Relaxed surfaces of VMoSc2C4 (R-3m)

Miller indices refer to the conventional cell with roughly a = 3.2 Å, c = 30.3 Å. A slab's termination, or an adsorbate's site, needn't be the most stable one. Unless it was free, the lattice is the bulk crystal's, which may come from another functional.

A (01-18) slab (20 C, 5 Mo, 10 Sc and 5 V atoms), relaxed in r2SCAN:
40
Lattice="3.0937 0 0 0 12.6191 0 0 0 23.9203" pbc="T T F"
C 0 0.273 7.503
C 0 3.242 7.468
Sc 1.547 4.968 7.525
C 0 9.451 7.498
Sc 1.547 11.191 7.475
C 0 6.642 7.647
Mo 1.547 1.776 7.731
V 1.547 8.052 7.797
C 1.547 1.77 9.669
C 1.547 8.002 9.692
C 1.547 11.34 9.741
Mo 0 0.162 9.809
Sc 0 3.478 9.795
C 1.547 5.101 9.811
V 0 6.506 9.799
Sc 0 9.701 9.777
C 0 0.263 11.9
C 0 6.478 11.872
Sc 1.547 1.921 11.964
C 0 3.591 12.049
V 1.547 5.035 11.96
Sc 1.547 8.148 11.957
C 0 9.807 12.02
Mo 1.547 11.344 11.96
Sc 0 0.369 14.143
V 0 3.563 14.121
C 1.547 4.968 14.109
Sc 0 6.591 14.125
Mo 0 9.907 14.111
C 1.547 2.067 14.229
C 1.547 11.349 14.18
C 1.547 8.3 14.252
V 1.547 2.017 16.124
Mo 1.547 8.294 16.19
C 0 3.428 16.273
C 0 0.618 16.423
Sc 1.547 5.102 16.395
C 0 9.796 16.417
Sc 1.547 11.497 16.445
C 0 6.828 16.452
